Relaxed structures: PtSTe on MoSeS

In the stack, the two sheets are strained by up to about 3% to share a cell.

The stack (Mo4Pt3S7Se4Te3), relaxed in r2SCAN+rVV10:
21
Lattice="6.4926 0 0 -3.2463 5.6228 0 0 0 23.426" pbc="T T F"
Se 0 1.874 7.001
Se 3.246 1.874 7.002
Se -1.623 4.686 7
Se 1.623 4.686 7.001
Mo -0.001 0 8.693
Mo 3.247 0 8.693
Mo -1.623 2.812 8.693
Mo 1.623 2.81 8.693
S -0.003 1.875 10.215
S 3.247 1.875 10.219
S -1.622 4.689 10.209
S 1.624 4.681 10.213
Te 4.636 0.175 13.77
Te 1.396 2.045 13.768
Te -1.856 3.913 13.773
Pt 0.31 0.17 15.216
Pt 3.556 2.044 15.221
Pt 0.31 3.918 15.217
S 2.474 0.169 16.429
S -0.771 2.044 16.429
S 2.474 3.919 16.429
